Relaxed structures: R-3 Zn2SiO4(12-3-1) on R-3m Sb2Te3(0001)

1 cell of Zn2SiO4(12-3-1) on 8 of Sb2Te3(0001), with [1-10-1] along [1-210]; the film is strained by +2.5% and −2.3% in the plane and −0.1% along its normal. The learned potential PET-MAD placed the film on the substrate, for up to three pairs of terminations. DFT then relaxed up to 6 Å on each side of the interface, with the rest of the substrate held and the rest of the film rigid, and the same atoms of each slab alone.

The interface (120 O, 48 Sb, 30 Si, 72 Te and 60 Zn atoms), relaxed in r2SCAN+rVV10:
330
Lattice="8.5641 0 0 0 14.8335 0 0 0 64" pbc="T T F"
Te 0.005 0 6.861
Te 4.287 0 6.861
Te 2.146 3.709 6.861
Te 6.428 3.709 6.861
Te 0.005 7.417 6.861
Te 4.287 7.417 6.861
Te 2.146 11.125 6.861
Te 6.428 11.125 6.861
Sb 2.145 1.239 8.552
Sb 6.427 1.239 8.552
Sb 0.004 4.948 8.552
Sb 4.286 4.948 8.552
Sb 2.145 8.656 8.552
Sb 6.427 8.656 8.552
Sb 0.004 12.364 8.552
Sb 4.286 12.364 8.552
Te 0.002 2.474 10.524
Te 4.284 2.474 10.524
Te 2.143 6.183 10.524
Te 6.425 6.183 10.524
Te 0.002 9.891 10.524
Te 4.284 9.891 10.524
Te 2.143 13.6 10.524
Te 6.425 13.6 10.524
Sb 0 0 12.492
Sb 4.282 0 12.492
Sb 2.141 3.708 12.492
Sb 6.423 3.708 12.492
Sb 0 7.417 12.492
Sb 4.282 7.417 12.492
Sb 2.141 11.125 12.492
Sb 6.423 11.125 12.492
Te 2.141 1.236 14.193
Te 6.423 1.236 14.193
Te 0 4.944 14.193
Te 4.282 4.944 14.193
Te 2.141 8.653 14.193
Te 6.423 8.653 14.193
Te 0 12.361 14.193
Te 4.282 12.361 14.193
Te 0 2.472 17.222
Te 4.282 2.472 17.222
Te 2.141 6.181 17.222
Te 6.423 6.181 17.222
Te 0 9.889 17.222
Te 4.282 9.889 17.222
Te 2.141 13.597 17.222
Te 6.423 13.597 17.222
Sb 0 0 18.923
Sb 4.282 0 18.923
Sb 2.141 3.708 18.923
Sb 6.423 3.708 18.923
Sb 0 7.417 18.923
Sb 4.282 7.417 18.923
Sb 2.141 11.125 18.923
Sb 6.423 11.125 18.923
Te 2.141 1.236 20.897
Te 6.423 1.236 20.897
Te 0 4.944 20.897
Te 4.282 4.944 20.897
Te 2.141 8.653 20.897
Te 6.423 8.653 20.897
Te 0 12.361 20.897
Te 4.282 12.361 20.897
Sb 0 2.472 22.871
Sb 4.282 2.472 22.871
Sb 2.141 6.181 22.871
Sb 6.423 6.181 22.871
Sb 0 9.889 22.871
Sb 4.282 9.889 22.871
Sb 2.141 13.597 22.871
Sb 6.423 13.597 22.871
Te 0 0 24.572
Te 4.282 0 24.572
Te 2.141 3.708 24.572
Te 6.423 3.708 24.572
Te 0 7.417 24.572
Te 4.282 7.417 24.572
Te 2.141 11.125 24.572
Te 6.423 11.125 24.572
Te 2.141 1.236 27.601
Te 6.423 1.236 27.601
Te 0 4.944 27.601
Te 4.282 4.944 27.601
Te 2.141 8.653 27.601
Te 6.423 8.653 27.601
Te 0 12.361 27.601
Te 4.282 12.361 27.601
Sb 0 2.472 29.302
Sb 4.282 2.472 29.302
Sb 2.141 6.181 29.302
Sb 6.423 6.181 29.302
Sb 0 9.889 29.302
Sb 4.282 9.889 29.302
Sb 2.141 13.597 29.302
Sb 6.423 13.597 29.302
Te 4.234 0.013 31.192
Te 0.001 0.029 31.264
Te 2.162 3.71 31.273
Te 6.444 3.713 31.258
Te 2.073 11.106 31.262
Te 6.414 11.125 31.298
Te 0.012 7.39 31.362
Te 4.315 7.427 31.358
Sb 2.357 8.75 33.042
Sb 4.258 12.414 33.227
Sb 6.371 1.269 33.304
Sb 8.559 4.997 33.255
Sb 8.5 12.485 33.291
Sb 2.139 1.218 33.373
Sb 4.333 4.814 33.352
Sb 6.45 8.702 33.375
Te 2.212 6.192 34.884
Te 6.264 13.597 34.924
Te 8.478 2.33 35.018
Te 6.465 6.162 35.001
Te 0.06 10.04 34.963
Te 4.318 10.011 34.954
Te 2.127 13.615 35.027
Te 4.302 2.43 35.1
O 1.817 3.063 37.067
Zn 7.279 10.206 37.135
Zn 2.085 4.881 37.151
O 4.422 7.874 37.154
O 7.613 13.772 37.276
Zn 7.82 0.837 37.384
O 7.05 8.439 37.591
O 3.526 1.261 38.036
O 6.529 2.021 37.982
O 0.741 6.159 38.028
Si 5.694 7.793 38.151
Zn 3.252 8.931 38.198
O 3.036 10.763 38.245
O 0.923 0.928 38.346
Si 2.131 2.031 38.278
O 6.627 11.478 38.344
Zn 7.689 5.456 38.626
O 6.011 6.251 38.633
Si 6.984 13.077 38.579
Zn 3.952 14.416 38.582
O 3.069 5.613 38.679
O 5.654 13.842 39.139
O 2.633 13.194 39.234
Si 1.792 6.44 39.271
Si 6.657 2.613 39.462
O 7.81 3.784 39.517
Zn 4.697 5.121 39.531
O 2.121 8.009 39.509
O 5.193 8.645 39.505
Si 2.909 11.621 39.593
Zn 1.055 14.29 39.575
O 2.207 2.826 39.724
O 8.074 13.152 39.788
O 5.26 3.343 39.905
Zn 5.805 10.471 39.87
O 4.298 11.497 40.475
O 7.005 1.453 40.596
Zn 0.846 3.815 40.648
O 1.153 5.766 40.61
O 1.688 11.059 40.554
Zn 3.779 2.546 40.825
Zn 5.789 14.808 40.874
Zn 8.496 11.754 41.029
Zn 1.878 9.203 41.063
O 7.247 10.256 41.203
O 1.359 0.253 41.324
O 4.416 6.001 41.259
Zn 4.848 7.878 41.262
O 3.988 0.685 41.379
Zn 8.399 1.256 41.992
O 0.439 8.423 42.103
O 3.495 8.948 42.124
Si 2.71 0.07 42.215
Zn 4.602 12.271 42.231
O 6.138 13.461 42.206
O 0.264 3.109 42.363
O 3.469 3.756 42.378
Zn 0.938 6.567 42.377
O 6.419 8.015 42.411
Si 7.568 9.165 42.382
Si 3.889 5.317 42.631
O 3.016 13.354 42.597
O 0.021 12.659 42.729
O 2.637 6.181 43.224
Si 7.336 13.531 43.32
O 8.209 5.494 43.362
O 4.792 10.831 43.536
O 7.741 0.264 43.572
O 2.414 0.911 43.59
Si 3.646 9.682 43.57
Zn 1.724 12.296 43.598
Si 8.544 3.945 43.742
O 5.082 5.376 43.748
Zn 6.604 6.568 43.687
O 7.702 9.905 43.833
O 2.211 10.429 43.849
Zn 2.861 2.759 43.947
O 7.291 3.296 44.575
O 1.351 3.794 44.615
O 3.974 8.578 44.735
Zn 6.344 10.975 44.711
O 6.792 12.861 44.699
Zn 2.724 7.094 44.941
Zn 0.751 9.717 44.904
Zn 7.516 1.442 45.133
Zn 5.545 4.067 45.093
Zn 1.926 0.19 45.324
O 4.296 2.584 45.303
O 1.471 13.139 45.337
O 6.918 7.368 45.424
O 0.98 7.865 45.467
Zn 5.409 8.406 46.09
O 6.058 0.733 46.194
O 0.564 1.253 46.207
O 3.186 5.787 46.288
Si 8.289 7.216 46.299
Zn 1.663 4.598 46.352
O 5.853 10.256 46.447
Zn 6.541 13.698 46.442
O 3.478 0.329 46.498
Si 4.622 1.48 46.467
O 0.529 10.899 46.464
O 0.058 5.669 46.683
Si 0.932 12.465 46.717
O 5.627 4.975 46.815
O 8.243 13.33 47.31
Si 4.379 5.846 47.405
O 5.252 12.642 47.448
O 1.835 3.146 47.622
Si 0.688 1.997 47.656
Zn 7.33 4.612 47.683
O 4.783 7.412 47.658
O 8.02 8.059 47.676
Si 5.586 11.094 47.827
O 2.124 12.524 47.834
Zn 3.647 13.716 47.773
O 4.744 2.22 47.918
O 7.817 2.744 47.934
Zn 8.468 9.908 48.033
O 4.333 10.445 48.661
O 6.957 10.942 48.701
O 1.016 0.893 48.821
Zn 3.386 3.29 48.797
O 3.834 5.177 48.785
Zn 6.357 2.032 48.99
Zn 8.33 14.243 49.027
Zn 4.558 8.59 49.219
Zn 2.587 11.216 49.179
O 7.077 5.455 49.423
Zn 7.532 7.339 49.41
O 1.338 9.733 49.388
O 3.96 14.517 49.51
O 6.586 0.18 49.553
Zn 2.451 0.722 50.175
O 3.1 7.882 50.28
O 6.17 8.402 50.293
Zn 7.269 11.747 50.438
O 0.228 12.936 50.374
Si 5.331 14.365 50.385
O 2.895 2.571 50.533
O 6.135 3.214 50.55
Zn 3.583 6.013 50.528
O 0.52 7.478 50.584
Si 1.665 8.629 50.553
Si 6.538 4.781 50.803
O 5.664 12.818 50.769
O 2.67 12.123 50.9
O 5.285 5.645 51.395
O 2.294 4.958 51.534
Si 1.421 12.995 51.491
Si 6.294 9.146 51.742
O 7.441 10.295 51.708
O 1.825 14.561 51.743
O 5.062 0.375 51.761
Zn 4.372 11.761 51.769
Si 2.613 3.407 51.909
O 7.736 4.842 51.912
Zn 0.704 6.021 51.867
O 1.787 9.363 52.01
O 4.866 9.893 52.027
Zn 5.493 2.222 52.136
O 1.352 2.768 52.744
O 3.971 3.236 52.791
O 6.631 8.052 52.915
Zn 0.425 10.436 52.886
O 0.879 12.304 52.859
Zn 5.405 6.532 53.104
Zn 3.417 9.13 53.063
Zn 8.12 3.463 53.209
Zn 1.635 0.931 53.368
O 6.881 2.017 53.526
O 4.12 12.536 53.528
Zn 4.504 14.479 53.471
O 1.069 6.847 53.583
O 3.672 7.279 53.554
Zn 8.154 7.88 54.128
O 0.095 0.154 54.205
O 5.807 5.196 54.419
O 3.206 0.64 54.479
Zn 4.272 4.041 54.536
Si 2.441 6.711 54.495
O 6.132 14.461 54.531
Si 7.239 0.839 54.642
Zn 0.554 13.19 54.572
O 8.498 9.736 54.657
O 3.195 10.28 54.655
O 2.698 5.139 54.838
O 8.273 4.509 54.879
Si 3.49 11.855 54.865
O 2.185 12.667 55.431
Zn 1.379 3.917 55.5
Si 6.978 5.24 55.558
O 7.859 12.146 55.634
Zn 6.162 12.896 55.606
O 7.345 6.852 55.715
O 4.47 2.638 55.818
O 2.288 7.556 55.839
Si 3.269 1.534 55.901
O 1.842 2.251 56.001
Zn 2.078 9.365 56.016
O 7.307 1.373 56.141
Si 8.18 10.599 56.07
O 4.504 12.218 56.125
Zn 6.226 2.761 56.638
Zn 6.763 8.295 56.565
Zn 3.216 13.698 56.661
O 6.795 10.037 56.751
O 6.545 4.577 56.934
O 0.904 10.408 56.994
O 3.597 0.54 57.141

The strained slab of R-3 Zn2SiO4(12-3-1) alone (120 O, 30 Si and 60 Zn atoms), relaxed in r2SCAN+rVV10:
210
Lattice="8.5641 0 0 0 14.8335 0 0 0 33.6" pbc="T T F"
O 1.702 2.946 6.725
O 4.41 7.899 6.866
O 7.33 13.741 6.929
O 7.086 8.28 7.121
Zn 7.644 0.724 7.228
Zn 2.083 4.623 7.198
Zn 7.1 10.028 7.282
O 6.568 2.111 7.727
O 0.805 6.1 7.741
Si 5.697 7.718 7.793
O 3.463 1.234 7.868
Zn 3.253 8.951 7.852
O 0.835 0.842 8.045
Si 2.033 1.952 7.963
O 3.024 10.755 8.033
O 6.511 11.466 8.142
O 6.016 6.177 8.247
Zn 7.717 5.434 8.284
Si 6.886 13.077 8.302
O 3.118 5.64 8.436
Zn 3.918 14.398 8.366
Si 1.82 6.464 9.002
O 2.604 13.176 9.029
O 5.592 13.809 8.978
Si 6.636 2.647 9.226
O 2.124 8.037 9.212
O 5.367 8.588 9.201
O 7.742 3.858 9.339
Zn 4.751 5.125 9.292
Zn 1.028 14.27 9.323
O 2.095 2.84 9.386
Si 2.866 11.607 9.374
O 8.053 13.118 9.444
O 5.213 3.328 9.663
Zn 5.717 10.446 9.732
O 6.994 1.467 10.339
O 1.178 5.793 10.34
O 1.634 11.041 10.312
O 4.236 11.47 10.283
Zn 0.811 3.849 10.399
Zn 3.672 2.546 10.489
Zn 5.754 0.02 10.65
Zn 1.881 9.192 10.801
Zn 8.457 11.78 10.758
O 7.236 10.257 10.948
O 4.426 6.013 11.001
Zn 4.868 7.883 10.972
O 1.336 0.246 11.067
O 3.954 0.71 11.117
Zn 8.387 1.265 11.73
O 0.436 8.423 11.84
O 3.51 8.95 11.853
O 6.138 13.471 11.943
Si 2.692 0.074 11.953
Zn 4.601 12.297 12.002
O 0.265 3.111 12.105
O 3.449 3.764 12.097
Zn 0.936 6.567 12.117
Si 7.568 9.165 12.125
O 6.417 8.019 12.152
O 3.012 13.357 12.335
Si 3.885 5.32 12.369
O 0.017 12.663 12.466
O 2.633 6.185 12.961
O 8.205 5.497 13.1
Si 7.332 13.534 13.057
O 7.737 0.267 13.309
O 2.41 0.914 13.328
Si 3.642 9.685 13.307
O 4.788 10.834 13.274
Zn 1.72 12.3 13.335
Zn 6.6 6.571 13.425
Si 8.54 3.948 13.479
O 5.078 5.379 13.486
O 7.698 9.908 13.57
O 2.207 10.432 13.586
Zn 2.857 2.762 13.685
O 7.287 3.299 14.313
O 1.347 3.797 14.353
Zn 6.34 10.979 14.449
O 6.788 12.865 14.437
O 3.97 8.581 14.473
Zn 0.747 9.72 14.642
Zn 2.72 7.098 14.679
Zn 5.541 4.071 14.831
Zn 7.512 1.445 14.87
O 4.292 2.587 15.04
Zn 1.922 0.193 15.062
O 1.467 13.143 15.075
O 6.914 7.371 15.161
O 0.976 7.868 15.205
Zn 5.405 8.41 15.827
O 6.054 0.736 15.932
O 0.559 1.256 15.945
O 3.182 5.791 16.026
Si 8.285 7.22 16.036
Zn 1.659 4.601 16.09
O 3.474 0.332 16.236
Si 4.619 1.484 16.205
O 5.849 10.259 16.185
O 0.525 10.902 16.202
Zn 6.537 13.701 16.18
O 0.054 5.673 16.42
Si 0.928 12.469 16.454
O 5.623 4.978 16.552
O 8.239 13.333 17.047
Si 4.375 5.849 17.143
O 5.248 12.646 17.185
Si 0.684 2 17.393
O 1.831 3.15 17.36
Zn 7.326 4.615 17.421
O 4.779 7.416 17.395
O 8.016 8.063 17.413
Zn 3.643 13.72 17.51
Si 5.582 11.097 17.565
O 2.12 12.528 17.572
O 4.74 2.223 17.656
O 7.813 2.747 17.672
Zn 8.464 9.911 17.771
O 4.329 10.448 18.399
O 6.953 10.946 18.439
Zn 3.382 3.294 18.535
O 3.83 5.18 18.523
O 1.012 0.896 18.559
Zn 6.353 2.036 18.728
Zn 8.326 14.246 18.765
Zn 2.583 11.22 18.916
Zn 4.554 8.594 18.956
Zn 7.528 7.342 19.147
O 1.334 9.736 19.126
O 7.073 5.458 19.161
O 3.956 14.52 19.247
O 6.582 0.183 19.29
Zn 2.447 0.725 19.913
O 3.096 7.885 20.018
O 6.166 8.405 20.031
O 0.224 12.94 20.112
Si 5.327 14.369 20.122
Zn 7.265 11.75 20.175
O 2.891 2.574 20.271
O 6.131 3.217 20.287
Zn 3.579 6.016 20.266
O 0.516 7.481 20.321
Si 1.661 8.632 20.291
Si 6.534 4.784 20.54
O 5.66 12.821 20.506
O 2.666 12.127 20.638
O 5.282 5.649 21.133
Si 1.417 12.998 21.229
O 2.29 4.961 21.271
O 7.437 10.298 21.446
O 5.058 0.378 21.499
Si 6.29 9.149 21.479
Zn 4.368 11.764 21.507
O 1.821 14.564 21.481
Si 2.609 3.41 21.647
O 7.732 4.845 21.65
Zn 0.7 6.025 21.605
O 1.783 9.366 21.747
O 4.862 9.896 21.765
Zn 5.489 2.225 21.873
O 1.348 2.771 22.481
O 3.967 3.239 22.529
Zn 0.421 10.439 22.624
O 0.875 12.308 22.597
O 6.627 8.055 22.653
Zn 5.401 6.535 22.841
Zn 3.413 9.133 22.8
Zn 8.116 3.466 22.947
Zn 1.631 0.934 23.105
Zn 4.5 14.482 23.208
O 6.877 2.02 23.264
O 1.065 6.85 23.321
O 3.668 7.283 23.292
O 4.116 12.539 23.266
O 0.091 0.157 23.943
Zn 8.15 7.883 23.865
O 3.202 0.644 24.217
O 5.803 5.199 24.156
Si 2.437 6.714 24.233
Zn 4.268 4.045 24.274
Zn 0.55 13.193 24.31
O 6.128 14.464 24.269
Si 7.235 0.842 24.38
O 8.494 9.739 24.394
O 3.191 10.284 24.393
O 8.269 4.512 24.616
O 2.694 5.143 24.576
Si 3.486 11.858 24.603
Zn 1.375 3.92 25.238
O 2.181 12.671 25.168
Si 6.973 5.243 25.295
Zn 6.158 12.899 25.343
O 7.855 12.149 25.372
O 7.341 6.855 25.452
Si 3.265 1.537 25.639
O 4.466 2.641 25.556
O 2.283 7.56 25.576
O 1.838 2.254 25.738
Zn 2.074 9.368 25.754
Si 8.176 10.602 25.808
O 7.303 1.376 25.879
O 4.5 12.221 25.863
Zn 6.759 8.298 26.303
Zn 6.222 2.764 26.375
Zn 3.212 13.702 26.399
O 6.791 10.041 26.489
O 6.542 4.58 26.671
O 0.9 10.411 26.732
O 3.593 0.543 26.879
